Relaxed structures from a DFT study of CCHC(O)CCHC adsorbed on Mo(110)

They can include metastable forms and reference structures, such as a clean host or a free molecule. Learned potentials proposed many of the starting structures, and made any amorphous part.

A slab (C6H2Mo64O), relaxed in rev-vdW-DF2 with the first 32 atoms held:
73
Lattice="10.9074 0 0 -3.6358 10.2836 0 0 0 22.5" pbc="T T F"
Mo 0 0 6
Mo 2.727 0 6
Mo 5.454 0 6
Mo 8.181 0 6
Mo -0.909 2.571 6
Mo 1.818 2.571 6
Mo 4.545 2.571 6
Mo 7.272 2.571 6
Mo -1.818 5.142 6
Mo 0.909 5.142 6
Mo 3.636 5.142 6
Mo 6.363 5.142 6
Mo -2.727 7.713 6
Mo 0 7.713 6
Mo 2.727 7.713 6
Mo 5.454 7.713 6
Mo 0.909 1.285 8.226
Mo 3.636 1.285 8.226
Mo 6.363 1.285 8.226
Mo 9.089 1.285 8.226
Mo 0 3.856 8.226
Mo 2.727 3.856 8.226
Mo 5.454 3.856 8.226
Mo 8.181 3.856 8.226
Mo -0.909 6.427 8.226
Mo 1.818 6.427 8.226
Mo 4.545 6.427 8.226
Mo 7.272 6.427 8.226
Mo -1.818 8.998 8.226
Mo 0.909 8.998 8.226
Mo 3.636 8.998 8.226
Mo 6.363 8.998 8.226
Mo 0.031 0.032 10.414
Mo 2.741 0.029 10.431
Mo -0.882 2.593 10.422
Mo 6.327 5.129 10.431
Mo 1.828 2.588 10.453
Mo 4.539 2.565 10.466
Mo 7.281 2.552 10.458
Mo 3.618 5.139 10.458
Mo 9.084 5.138 10.462
Mo 0.893 5.151 10.468
Mo -2.728 7.719 10.488
Mo -0.012 7.716 10.479
Mo 2.729 7.695 10.466
Mo 5.45 7.702 10.518
Mo 1.819 10.267 10.477
Mo 4.558 10.276 10.476
Mo 0.946 1.317 12.56
Mo 3.595 1.262 12.605
Mo 9.079 1.263 12.626
Mo -0.025 3.844 12.584
Mo 5.42 3.803 12.573
Mo 8.156 3.838 12.569
Mo 2.721 3.877 12.592
Mo 1.81 6.427 12.607
Mo 0.879 8.987 12.597
Mo 6.284 1.288 12.721
Mo 7.262 6.245 12.652
Mo -0.924 6.399 12.748
Mo 4.494 6.419 12.702
Mo 3.597 8.919 12.692
Mo -1.801 8.984 12.655
Mo 6.439 9.145 12.706
C 7.638 0.539 13.986
C -2.326 7.367 13.961
O 5.986 6.521 14.285
C 5.087 8.718 14.349
C 6.203 7.854 14.561
C 7.635 8.256 14.628
C 5.118 10.154 14.615
H -2.977 8.971 15.406
H 9.294 0.299 15.474

A slab (C6H2Mo64O), relaxed in rev-vdW-DF2 with the first 32 atoms held:
73
Lattice="10.9074 0 0 -3.6358 10.2836 0 0 0 22.5" pbc="T T F"
Mo 0 0 6
Mo 2.727 0 6
Mo 5.454 0 6
Mo 8.181 0 6
Mo -0.909 2.571 6
Mo 1.818 2.571 6
Mo 4.545 2.571 6
Mo 7.272 2.571 6
Mo -1.818 5.142 6
Mo 0.909 5.142 6
Mo 3.636 5.142 6
Mo 6.363 5.142 6
Mo -2.727 7.713 6
Mo 0 7.713 6
Mo 2.727 7.713 6
Mo 5.454 7.713 6
Mo 0.909 1.285 8.226
Mo 3.636 1.285 8.226
Mo 6.363 1.285 8.226
Mo 9.089 1.285 8.226
Mo 0 3.856 8.226
Mo 2.727 3.856 8.226
Mo 5.454 3.856 8.226
Mo 8.181 3.856 8.226
Mo -0.909 6.427 8.226
Mo 1.818 6.427 8.226
Mo 4.545 6.427 8.226
Mo 7.272 6.427 8.226
Mo -1.818 8.998 8.226
Mo 0.909 8.998 8.226
Mo 3.636 8.998 8.226
Mo 6.363 8.998 8.226
Mo 2.714 0.006 10.449
Mo 4.515 2.535 10.404
Mo 1.804 2.577 10.449
Mo 0.925 5.185 10.448
Mo -2.699 7.729 10.438
Mo 4.529 10.245 10.432
Mo 10.885 0.016 10.477
Mo 7.246 2.528 10.462
Mo 9.958 2.573 10.461
Mo 3.641 5.141 10.492
Mo 6.384 5.128 10.465
Mo 9.085 5.144 10.494
Mo 0.034 7.726 10.457
Mo 2.756 7.696 10.488
Mo 5.473 7.7 10.476
Mo 1.819 10.268 10.468
Mo 0.958 1.242 12.646
Mo 3.603 1.299 12.588
Mo 6.39 1.281 12.586
Mo 5.337 3.735 12.619
Mo 0.069 3.823 12.566
Mo 2.705 3.837 12.617
Mo 0.937 9.02 12.564
Mo 3.688 8.979 12.601
Mo -1.806 9.063 12.598
Mo 6.351 9.076 12.62
Mo 9.102 1.351 12.711
Mo 1.852 6.367 12.7
Mo 4.648 6.364 12.673
Mo -0.839 6.519 12.687
Mo 7.373 6.615 12.652
Mo 8.066 3.911 12.793
C 6.39 5.096 13.787
C 9.631 2.856 13.998
C 8.739 5.58 14.174
C -0.792 5.194 14.574
O 0.102 6.21 14.602
C 7.512 5.023 14.695
C -0.473 3.786 14.758
H 0.31 3.5 15.467
H 7.466 4.591 15.705

A slab (C6H2Mo64O), relaxed in rev-vdW-DF2 with the first 32 atoms held:
73
Lattice="10.9074 0 0 -3.6358 10.2836 0 0 0 22.5" pbc="T T F"
Mo 0 0 6
Mo 2.727 0 6
Mo 5.454 0 6
Mo 8.181 0 6
Mo -0.909 2.571 6
Mo 1.818 2.571 6
Mo 4.545 2.571 6
Mo 7.272 2.571 6
Mo -1.818 5.142 6
Mo 0.909 5.142 6
Mo 3.636 5.142 6
Mo 6.363 5.142 6
Mo -2.727 7.713 6
Mo 0 7.713 6
Mo 2.727 7.713 6
Mo 5.454 7.713 6
Mo 0.909 1.285 8.226
Mo 3.636 1.285 8.226
Mo 6.363 1.285 8.226
Mo 9.089 1.285 8.226
Mo 0 3.856 8.226
Mo 2.727 3.856 8.226
Mo 5.454 3.856 8.226
Mo 8.181 3.856 8.226
Mo -0.909 6.427 8.226
Mo 1.818 6.427 8.226
Mo 4.545 6.427 8.226
Mo 7.272 6.427 8.226
Mo -1.818 8.998 8.226
Mo 0.909 8.998 8.226
Mo 3.636 8.998 8.226
Mo 6.363 8.998 8.226
Mo 7.257 2.559 10.442
Mo -1.776 5.156 10.434
Mo 5.438 7.695 10.45
Mo 4.511 10.248 10.436
Mo 1.784 10.255 10.42
Mo 2.707 0.017 10.479
Mo 10.886 -0.001 10.473
Mo -0.913 2.583 10.473
Mo 1.801 2.614 10.46
Mo 4.548 2.564 10.485
Mo 3.653 5.133 10.476
Mo 6.38 5.129 10.479
Mo 0.921 5.151 10.451
Mo -0.001 7.717 10.46
Mo 2.723 7.698 10.468
Mo 8.174 7.711 10.475
Mo 8.952 1.224 12.615
Mo 0.871 1.286 12.632
Mo 3.646 1.295 12.6
Mo 2.756 3.864 12.595
Mo 8.202 3.883 12.626
Mo -0.897 6.43 12.605
Mo 1.836 6.447 12.573
Mo 4.581 6.432 12.606
Mo 7.282 6.429 12.591
Mo 0.901 9.034 12.606
Mo 3.643 9.008 12.58
Mo 6.335 1.311 12.705
Mo 5.43 3.872 12.672
Mo -1.751 8.943 12.694
Mo 6.377 9.014 12.675
Mo 0.016 3.929 12.792
C 7.403 2.432 14.015
C -3.095 9.912 13.968
C 10.148 1.634 14.267
C 9.714 2.996 14.657
C 0.237 0.769 14.794
C 8.284 3.262 14.799
O -0.25 3.925 14.845
H 7.948 4.011 15.523
H 0.814 1.016 15.697

A slab (C6H2Mo64O), relaxed in rev-vdW-DF2 with the first 32 atoms held:
73
Lattice="10.9074 0 0 -3.6358 10.2836 0 0 0 22.5" pbc="T T F"
Mo 0 0 6
Mo 2.727 0 6
Mo 5.454 0 6
Mo 8.181 0 6
Mo -0.909 2.571 6
Mo 1.818 2.571 6
Mo 4.545 2.571 6
Mo 7.272 2.571 6
Mo -1.818 5.142 6
Mo 0.909 5.142 6
Mo 3.636 5.142 6
Mo 6.363 5.142 6
Mo -2.727 7.713 6
Mo 0 7.713 6
Mo 2.727 7.713 6
Mo 5.454 7.713 6
Mo 0.909 1.285 8.226
Mo 3.636 1.285 8.226
Mo 6.363 1.285 8.226
Mo 9.089 1.285 8.226
Mo 0 3.856 8.226
Mo 2.727 3.856 8.226
Mo 5.454 3.856 8.226
Mo 8.181 3.856 8.226
Mo -0.909 6.427 8.226
Mo 1.818 6.427 8.226
Mo 4.545 6.427 8.226
Mo 7.272 6.427 8.226
Mo -1.818 8.998 8.226
Mo 0.909 8.998 8.226
Mo 3.636 8.998 8.226
Mo 6.363 8.998 8.226
Mo 7.302 2.588 10.45
Mo -1.813 5.17 10.45
Mo -0.007 7.674 10.423
Mo -2.706 7.759 10.407
Mo 1.793 10.243 10.421
Mo 8.179 0.008 10.488
Mo 10.881 0.025 10.469
Mo 4.54 2.54 10.456
Mo -0.916 2.59 10.479
Mo 1.814 2.565 10.468
Mo 0.912 5.14 10.464
Mo 3.652 5.127 10.477
Mo 6.376 5.135 10.455
Mo 2.737 7.695 10.494
Mo 5.46 7.711 10.473
Mo -0.911 10.282 10.475
Mo 0.863 1.299 12.63
Mo 6.377 1.272 12.576
Mo -0.039 3.839 12.608
Mo 2.697 3.812 12.62
Mo -0.894 6.425 12.586
Mo 1.842 6.419 12.605
Mo 7.357 6.525 12.591
Mo 3.71 8.917 12.633
Mo -1.811 9.006 12.565
Mo 0.89 8.966 12.638
Mo 6.337 9.021 12.613
Mo 3.613 1.262 12.716
Mo 5.298 3.773 12.681
Mo 8.132 3.834 12.675
Mo 4.591 6.384 12.675
Mo 9.183 1.219 12.894
C 6.54 5.107 13.788
C 5.048 0.238 13.954
C 6.731 2.721 14.166
C 6.338 0.266 14.601
C 7.205 1.427 14.669
C 6.835 4.036 14.699
O 8.531 1.271 14.842
H 3.186 9.606 14.946
H 7.096 4.194 15.756

A slab (C6H2Mo64O), relaxed in rev-vdW-DF2 with the first 32 atoms held:
73
Lattice="10.9074 0 0 -3.6358 10.2836 0 0 0 22.5" pbc="T T F"
Mo 0 0 6
Mo 2.727 0 6
Mo 5.454 0 6
Mo 8.181 0 6
Mo -0.909 2.571 6
Mo 1.818 2.571 6
Mo 4.545 2.571 6
Mo 7.272 2.571 6
Mo -1.818 5.142 6
Mo 0.909 5.142 6
Mo 3.636 5.142 6
Mo 6.363 5.142 6
Mo -2.727 7.713 6
Mo 0 7.713 6
Mo 2.727 7.713 6
Mo 5.454 7.713 6
Mo 0.909 1.285 8.226
Mo 3.636 1.285 8.226
Mo 6.363 1.285 8.226
Mo 9.089 1.285 8.226
Mo 0 3.856 8.226
Mo 2.727 3.856 8.226
Mo 5.454 3.856 8.226
Mo 8.181 3.856 8.226
Mo -0.909 6.427 8.226
Mo 1.818 6.427 8.226
Mo 4.545 6.427 8.226
Mo 7.272 6.427 8.226
Mo -1.818 8.998 8.226
Mo 0.909 8.998 8.226
Mo 3.636 8.998 8.226
Mo 6.363 8.998 8.226
Mo 4.515 2.534 10.421
Mo 6.369 5.177 10.449
Mo -2.701 7.727 10.45
Mo 0.038 7.748 10.407
Mo -0.943 10.265 10.423
Mo 10.905 0.003 10.464
Mo 1.798 2.575 10.493
Mo 7.245 2.557 10.457
Mo 9.98 2.582 10.477
Mo 0.905 5.148 10.473
Mo 3.644 5.144 10.488
Mo 9.079 5.152 10.456
Mo 2.76 7.697 10.469
Mo 5.475 7.714 10.479
Mo 1.818 10.282 10.475
Mo 4.541 10.279 10.468
Mo 9.058 1.245 12.62
Mo 0.894 1.306 12.605
Mo 3.612 1.259 12.637
Mo 2.627 3.9 12.633
Mo 5.438 3.868 12.576
Mo 1.849 6.412 12.613
Mo -0.844 6.54 12.591
Mo -1.824 9.013 12.586
Mo 0.915 9.009 12.565
Mo 3.665 8.961 12.63
Mo 6.36 8.957 12.608
Mo 6.349 1.258 12.717
Mo 8.156 3.686 12.682
Mo -0.054 3.885 12.674
Mo 7.267 6.378 12.675
Mo 4.45 6.496 12.893
C 8.996 5.303 13.792
C 4.905 2.27 13.954
C 6.683 4.687 14.165
C 4.5 3.497 14.599
C 5.304 4.702 14.667
C 7.887 5.225 14.701
O 4.714 5.899 14.842
H 3.448 3.638 14.942
H 7.946 5.525 15.758
